Relaxed point defects in ZnIn4P4S (R3m)

Each is one defect in a periodic cell, named by the atoms that it adds and removes. Nearby atoms may have rearranged, and its site needn't be the most stable one. Unless it was free, the lattice is the bulk crystal's, which may come from another functional.

Pt in place of one In atom (In27P28PtS7Zn7, charge +1, atomic moments summing to 1.3 μB), relaxed in r2SCAN+rVV10:
70
Lattice="-8.2254 -7.1234 0 2.0564 -10.6851 0 0 -2.3745 16.6753" pbc="T T T"
Zn 0.05 -7.167 0.002
P -6.134 -17.595 2.32
P -4.27 -14.37 2.339
P -6.209 -10.671 2.292
P -2.085 -10.75 2.294
P -4.075 -7.101 2.283
P -2.029 -3.529 2.296
P 0.133 -7.259 2.353
Pt -6.167 -15.434 3.162
In -4.181 -11.908 3.185
In 0.036 -11.811 3.175
In -2.065 -8.358 3.171
In -6.155 -8.26 3.162
In -0.004 -4.793 3.177
In -4.117 -4.718 3.166
P -6.163 -15.422 5.514
P -4.125 -11.879 5.725
P 0.017 -11.854 5.719
P -6.176 -8.299 5.711
P -2.067 -8.311 5.715
P -0.014 -4.758 5.721
P -4.114 -4.726 5.714
In -4.124 -16.598 6.545
In 0.017 -9.469 6.548
In -6.182 -13.079 6.563
In -2.045 -13.043 6.584
In -4.123 -9.498 6.581
In -2.07 -5.939 6.587
In 0.009 -2.378 6.584
P -4.127 -16.606 9.112
P -6.174 -13.075 9.124
P -2.056 -13.045 9.139
P -4.118 -9.49 9.132
P 0.012 -9.474 9.111
P -2.066 -5.929 9.141
P -0.006 -2.373 9.139
In -6.166 -17.805 9.991
In -4.105 -14.243 9.998
In -6.167 -10.695 9.977
In -2.044 -10.668 9.98
In -4.12 -7.117 9.987
In -0.004 -7.117 10.011
In -2.059 -3.561 10.006
P -6.167 -10.691 12.545
P -2.05 -10.673 12.55
P -6.168 -17.807 12.556
P -0.008 -14.252 12.574
P -4.11 -14.248 12.562
P -4.108 -7.124 12.557
P 0.002 -7.112 12.574
In -6.161 -15.438 13.399
In -2.059 -15.449 13.416
In -4.099 -11.873 13.387
In 0.005 -11.876 13.39
In -6.159 -8.319 13.378
In -2.04 -8.313 13.412
In 0.008 -4.737 13.41
S -2.088 -15.476 15.94
S -6.173 -15.436 15.918
S -4.107 -11.876 15.906
S -0.016 -11.887 15.911
S -6.157 -8.33 15.899
S -2.019 -8.315 15.937
S 0.003 -4.716 15.934
Zn -6.16 -20.153 16.647
Zn -4.082 -9.508 16.645
Zn -4.139 -16.675 16.662
Zn -6.154 -13.062 16.651
Zn -2.066 -13.09 16.652
Zn -2.04 -5.944 16.656

Pt in place of one In atom (In27P28PtS7Zn7, charge +3), relaxed in r2SCAN+rVV10:
70
Lattice="-8.2254 -7.1234 0 2.0564 -10.6851 0 0 -2.3745 16.6753" pbc="T T T"
P -2.068 -10.724 2.273
P -6.222 -10.628 2.266
P -4.069 -7.088 2.275
P -2.057 -3.555 2.276
P -6.199 -17.618 2.366
P -4.308 -14.26 2.35
P 0.21 -7.249 2.366
Pt -6.132 -15.448 3.133
In -0.029 -11.87 3.208
In -4.179 -11.793 3.203
In -2.063 -8.359 3.196
In -6.132 -8.246 3.199
In -4.144 -4.721 3.193
In 0.004 -4.727 3.202
P -6.159 -15.433 5.434
P -4.108 -11.858 5.725
P 0.02 -11.877 5.728
P -6.177 -8.312 5.725
P -2.059 -8.297 5.719
P -0.019 -4.757 5.726
P -4.114 -4.706 5.722
In -6.17 -13.041 6.548
In -4.079 -16.625 6.56
In -2.051 -13.033 6.629
In -4.113 -9.489 6.621
In -0.014 -9.503 6.552
In -2.071 -5.933 6.622
In 0.007 -2.38 6.629
P -4.132 -16.596 9.11
P -6.174 -13.08 9.101
P 0.028 -9.465 9.1
P -2.054 -13.037 9.162
P -4.115 -9.481 9.153
P -2.074 -5.92 9.161
P -0.007 -2.376 9.164
In -6.163 -17.805 10.002
In -4.107 -14.232 10.006
In -6.166 -10.698 9.983
In -2.034 -10.658 9.987
In -4.122 -7.112 10.011
In -0.005 -7.109 10.015
In -2.063 -3.556 10.037
P -6.167 -17.797 12.562
P -4.113 -14.239 12.562
P -0.018 -14.244 12.601
P -6.17 -10.685 12.55
P -2.046 -10.66 12.552
P -4.112 -7.12 12.584
P -0.003 -7.096 12.577
In -6.167 -15.425 13.381
In -2.073 -15.443 13.422
In -4.1 -11.862 13.371
In 0.007 -11.865 13.383
In -6.168 -8.315 13.388
In -2.033 -8.309 13.418
In 0.003 -4.721 13.413
S -6.171 -15.409 15.915
S -4.111 -11.859 15.899
S -0.012 -11.87 15.922
S -6.166 -8.306 15.932
S -2.099 -15.468 15.96
S -1.987 -8.323 15.964
S -0.007 -4.677 15.951
Zn -6.175 -20.112 16.628
Zn -4.165 -16.643 16.617
Zn -2.086 -13.07 16.627
Zn -6.163 -13.019 16.621
Zn -4.079 -9.508 16.63
Zn 0.086 -9.538 16.622
Zn -2.041 -5.932 16.633

Pt in place of one In atom (In27P28PtS7Zn7, charge -1), relaxed in r2SCAN+rVV10:
70
Lattice="-8.2254 -7.1234 0 2.0564 -10.6851 0 0 -2.3745 16.6753" pbc="T T T"
Zn -4.104 -14.249 0.013
Zn 0.006 -7.125 0.017
P -6.181 -17.797 2.292
P -4.118 -14.245 2.329
P -6.17 -10.669 2.296
P -2.07 -10.671 2.29
P -4.108 -7.111 2.286
P 0.001 -7.118 2.329
P -2.069 -3.56 2.302
In -0.011 -11.869 3.147
In -6.164 -8.294 3.135
In -6.167 -15.442 3.203
In -4.115 -11.866 3.169
In -2.056 -8.305 3.175
In -4.115 -4.755 3.188
In 0.006 -4.735 3.158
P -4.129 -11.876 5.732
P -0.031 -11.881 5.702
P -6.172 -8.31 5.68
P -2.054 -8.306 5.736
P 0.005 -4.743 5.717
P -6.183 -15.468 5.768
P -4.141 -4.776 5.758
In -6.175 -13.086 6.604
In -2.067 -13.079 6.594
In -4.12 -9.491 6.577
In -2.042 -5.929 6.595
In 0.001 -2.361 6.557
In -4.128 -16.676 6.673
In -0.023 -9.537 6.658
P -4.111 -9.45 9.132
P 0.035 -2.057 9.085
P -4.233 -16.842 9.236
P -6.195 -13.056 9.169
P -2.115 -13.128 9.156
P 0.058 -9.676 9.203
P -1.954 -5.859 9.156
In -6.226 -10.59 9.944
Pt -6.204 -17.762 10.02
In -4.181 -14.381 10.019
In -2.104 -10.709 9.985
In 0.017 -7.246 10.009
In -4.049 -7.045 9.978
In -1.967 -3.414 9.969
P -6.143 -17.718 12.387
P 0.033 -14.171 12.546
P -6.173 -10.617 12.531
P -4.128 -14.238 12.583
P -2.058 -10.671 12.556
P -4.086 -7.08 12.556
P 0.023 -7.114 12.575
In -2.02 -15.387 13.377
In -4.126 -11.845 13.37
In 0.079 -11.771 13.364
In -2.043 -8.296 13.39
In -6.203 -8.215 13.358
In 0.021 -4.721 13.37
In -6.162 -15.466 13.455
S -2.053 -15.415 15.904
S -4.123 -11.849 15.895
S 0 -11.848 15.899
S -6.168 -8.29 15.902
S -2.047 -8.301 15.911
S -0.001 -4.734 15.898
S -6.169 -15.422 15.968
Zn -4.11 -9.473 16.648
Zn -6.169 -20.159 16.654
Zn -6.166 -13.043 16.662
Zn -2.056 -13.041 16.65
Zn -2.056 -5.93 16.661

Pt in place of one In atom (In27P28PtS7Zn7, charge -3), relaxed in r2SCAN+rVV10:
70
Lattice="-8.2254 -7.1234 0 2.0564 -10.6851 0 0 -2.3745 16.6753" pbc="T T T"
P -6.174 -17.801 2.305
P -4.122 -14.237 2.311
P -6.171 -10.66 2.308
P -2.064 -10.687 2.302
P -4.116 -7.115 2.301
P -0.005 -7.112 2.306
P -2.061 -3.547 2.292
In -6.171 -15.434 3.196
In -4.117 -11.866 3.191
In 0.004 -11.865 3.197
In -6.17 -8.292 3.21
In -2.055 -8.312 3.175
In -4.109 -4.742 3.177
In 0.002 -4.738 3.178
P -6.174 -15.443 5.739
P -4.118 -11.862 5.741
P 0.017 -11.845 5.741
P -2.066 -8.312 5.72
P -4.122 -4.732 5.725
P 0 -4.73 5.725
P -6.197 -8.281 5.754
In -6.174 -13.074 6.614
In -2.028 -13.042 6.613
In -4.134 -9.476 6.615
In -2.055 -5.932 6.588
In -4.104 -16.598 6.716
In -0.009 -9.479 6.707
In 0 -2.376 6.713
P -2.069 -5.941 9.13
P -4.309 -16.671 9.23
P -6.159 -13.057 9.159
P -2.018 -13.02 9.159
P 0.177 -9.568 9.223
P -4.137 -9.484 9.157
P -0.017 -2.178 9.228
In -4.065 -14.293 9.94
In -6.253 -10.649 9.937
In -1.981 -10.595 9.945
In -0.001 -7.192 9.931
In -4.203 -7.056 9.922
In -1.969 -3.543 9.941
Pt -6.167 -17.822 10.023
P -6.167 -17.8 12.327
P -4.129 -14.24 12.543
P 0.005 -14.222 12.543
P -2.029 -10.683 12.546
P -6.166 -10.649 12.542
P -4.132 -7.119 12.532
P 0.022 -7.121 12.536
In -2.049 -15.426 13.348
In -4.103 -11.86 13.347
In -2.05 -8.299 13.342
In 0.014 -4.744 13.35
In -6.158 -15.535 13.36
In 0.106 -11.819 13.366
In -6.252 -8.248 13.366
S -6.172 -15.413 15.931
S -2.065 -15.427 15.898
S -4.116 -11.857 15.897
S -0.014 -11.868 15.934
S -6.17 -8.302 15.933
S -2.059 -8.292 15.895
S 0.001 -4.734 15.9
Zn -2.055 -5.923 16.649
Zn -4.127 -16.617 16.671
Zn -6.162 -13.053 16.665
Zn -2.052 -13.054 16.66
Zn 2.054 -13.043 16.666
Zn -4.119 -9.483 16.658
Zn 0.008 -9.49 16.665

Pt in place of one In atom (In27P28PtS7Zn7, charge -2, atomic moments summing to 0.6 μB), relaxed in r2SCAN+rVV10:
70
Lattice="-8.2254 -7.1234 0 2.0564 -10.6851 0 0 -2.3745 16.6753" pbc="T T T"
Zn -4.115 -14.244 0
P -6.178 -17.801 2.299
P -4.12 -14.237 2.314
P -6.17 -10.667 2.297
P -2.064 -10.68 2.302
P -4.114 -7.113 2.292
P -0.004 -7.109 2.311
P -2.064 -3.552 2.297
In -6.17 -15.434 3.187
In -4.116 -11.864 3.182
In -0.001 -11.868 3.184
In -6.167 -8.296 3.172
In -2.056 -8.306 3.171
In -4.113 -4.746 3.175
In 0.004 -4.732 3.174
P -6.179 -15.444 5.739
P -4.122 -11.862 5.738
P 0.002 -11.858 5.734
P -6.18 -8.293 5.716
P -2.062 -8.298 5.722
P -4.124 -4.742 5.733
P 0.005 -4.72 5.73
In -6.174 -13.073 6.606
In -2.045 -13.052 6.605
In -4.123 -9.477 6.599
In -2.047 -5.921 6.592
In -4.112 -16.624 6.668
In -0.016 -9.491 6.669
In 0.012 -2.354 6.664
P -4.114 -9.465 9.147
P -2.021 -5.876 9.146
P -4.283 -16.756 9.198
P -6.184 -13.062 9.162
P -2.075 -13.077 9.161
P 0.116 -9.601 9.194
P 0.04 -2.109 9.193
In -6.221 -10.635 9.949
In -4.139 -7.046 9.94
In -4.134 -14.347 9.974
In -2.029 -10.653 9.964
In -0.011 -7.21 9.962
In -1.96 -3.457 9.963
Pt -6.202 -17.763 10.054
P -6.159 -17.798 12.392
P -6.163 -10.648 12.542
P -4.118 -7.11 12.537
P 0.015 -7.125 12.549
P -4.132 -14.252 12.559
P 0.018 -14.208 12.553
P -2.043 -10.686 12.552
In -6.169 -15.512 13.388
In -2.038 -15.419 13.359
In -4.11 -11.867 13.359
In 0.08 -11.812 13.385
In -6.221 -8.253 13.376
In -2.053 -8.305 13.361
In 0.02 -4.742 13.36
S -6.169 -15.424 15.931
S -2.058 -15.423 15.897
S -4.116 -11.86 15.895
S -0.009 -11.862 15.929
S -6.167 -8.301 15.927
S -2.057 -8.297 15.897
S 0 -4.739 15.898
Zn -6.169 -20.169 16.661
Zn -6.162 -13.056 16.658
Zn -2.052 -13.051 16.661
Zn -4.115 -9.485 16.654
Zn 0.006 -9.49 16.672
Zn -2.056 -5.927 16.655

Pt in place of one In atom (In27P28PtS7Zn7, atomic moments summing to 0.6 μB), relaxed in r2SCAN+rVV10:
70
Lattice="-8.2254 -7.1234 0 2.0564 -10.6851 0 0 -2.3745 16.6753" pbc="T T T"
Zn -0.015 -7.119 0.009
P -6.172 -17.809 2.293
P -4.114 -14.253 2.301
P -6.167 -10.687 2.288
P -2.066 -10.681 2.3
P -4.097 -7.124 2.283
P -0.005 -7.117 2.319
P -2.063 -3.559 2.296
In -0.001 -11.873 3.147
In -6.154 -8.312 3.113
In 0.005 -4.739 3.15
In -6.167 -15.442 3.156
In -4.11 -11.882 3.154
In -2.041 -8.319 3.178
In -4.109 -4.76 3.152
P -6.162 -15.459 5.72
P -4.105 -11.891 5.717
P 0.006 -11.891 5.712
P -6.135 -8.33 5.663
P -4.104 -4.77 5.722
P 0.016 -4.751 5.714
P -2.009 -8.329 5.755
In 0.042 -2.369 6.546
In -4.099 -16.667 6.566
In -6.157 -13.087 6.57
In -2.042 -13.084 6.58
In -4.085 -9.512 6.561
In -2.029 -5.942 6.578
In 0.051 -9.549 6.654
P -4.285 -16.806 9.123
P -6.21 -13.065 9.136
P -2.097 -13.135 9.147
P -4.056 -9.48 9.121
P -2.015 -5.876 9.142
P 0.086 -2.123 9.097
P 0.166 -9.657 9.235
In -4.193 -14.362 10.004
In -2.038 -10.727 10.013
In -6.157 -10.637 9.962
In -0.015 -7.203 10.014
In -4.123 -7.078 9.963
In -1.967 -3.441 9.986
Pt -6.134 -17.837 10.086
P -6.247 -17.751 12.433
P -6.206 -10.642 12.531
P -4.153 -7.08 12.534
P -4.173 -14.253 12.564
P -0.009 -14.187 12.553
P -2.1 -10.677 12.567
P -0.042 -7.107 12.571
In -6.243 -8.247 13.347
In -6.227 -15.443 13.437
In -2.068 -15.395 13.381
In -4.164 -11.864 13.381
In -0.017 -11.815 13.424
In -2.107 -8.295 13.389
In -0.021 -4.722 13.386
S -6.188 -15.435 15.94
S -2.066 -15.417 15.898
S -4.135 -11.865 15.895
S -0.013 -11.855 15.931
S -6.186 -8.294 15.88
S -2.072 -8.299 15.901
S -0.01 -4.736 15.9
Zn -4.114 -9.492 16.642
Zn -6.169 -20.168 16.657
Zn -4.118 -16.626 16.664
Zn -6.182 -13.054 16.656
Zn -2.071 -13.051 16.662
Zn -2.066 -5.928 16.658

Pt in place of one In atom (In27P28PtS7Zn7, charge +2, atomic moments summing to 0.6 μB), relaxed in r2SCAN+rVV10:
70
Lattice="-8.2254 -7.1234 0 2.0564 -10.6851 0 0 -2.3745 16.6753" pbc="T T T"
P -6.138 -17.611 2.303
P -4.293 -14.339 2.291
P -2.069 -10.76 2.282
P -6.21 -10.662 2.271
P -4.035 -7.114 2.28
P -2.034 -3.55 2.284
P 0.215 -7.276 2.395
Pt -6.121 -15.466 3.184
In -4.181 -11.884 3.182
In 0.031 -11.837 3.185
In -2.041 -8.391 3.206
In -6.118 -8.266 3.167
In 0.01 -4.763 3.203
In -4.131 -4.734 3.165
P -6.252 -15.397 5.503
P -4.155 -11.87 5.717
P -0.008 -11.848 5.721
P -6.208 -8.294 5.704
P -2.098 -8.302 5.733
P -4.153 -4.702 5.704
P -0.051 -4.738 5.733
In -4.149 -16.595 6.526
In -6.218 -13.038 6.58
In -2.076 -13.023 6.597
In -4.159 -9.494 6.594
In -0.046 -9.484 6.59
In -2.11 -5.924 6.596
In -0.022 -2.358 6.607
P -4.151 -16.594 9.094
P -6.194 -13.073 9.126
P -2.07 -13.034 9.142
P -4.135 -9.486 9.137
P -0.002 -9.47 9.133
P -2.086 -5.915 9.142
P -0.017 -2.368 9.15
In -6.177 -17.801 9.999
In -4.119 -14.236 9.994
In -6.181 -10.693 9.986
In -2.061 -10.664 9.994
In -4.136 -7.11 9.98
In -0.028 -7.107 10.016
In -2.073 -3.549 10.012
P -6.161 -10.693 12.549
P -6.159 -17.806 12.558
P -4.107 -14.25 12.554
P -0.008 -14.246 12.575
P -2.047 -10.675 12.56
P -4.099 -7.128 12.557
P -0.001 -7.111 12.577
In -2.055 -15.45 13.401
In -6.16 -15.435 13.384
In -4.096 -11.879 13.381
In 0.013 -11.873 13.386
In -6.15 -8.321 13.373
In -2.03 -8.32 13.426
In 0.009 -4.735 13.398
S -2.053 -15.486 15.931
S -6.139 -15.442 15.91
S -4.088 -11.891 15.904
S 0.021 -11.905 15.916
S -6.117 -8.334 15.902
S 0.024 -4.719 15.926
S -1.964 -8.346 15.965
Zn -4.095 -16.672 16.609
Zn -6.14 -13.063 16.628
Zn -2.047 -13.098 16.635
Zn -8.174 -9.481 16.615
Zn -4.052 -9.533 16.638
Zn -2.007 -5.955 16.641
Zn 0.131 -9.579 16.672
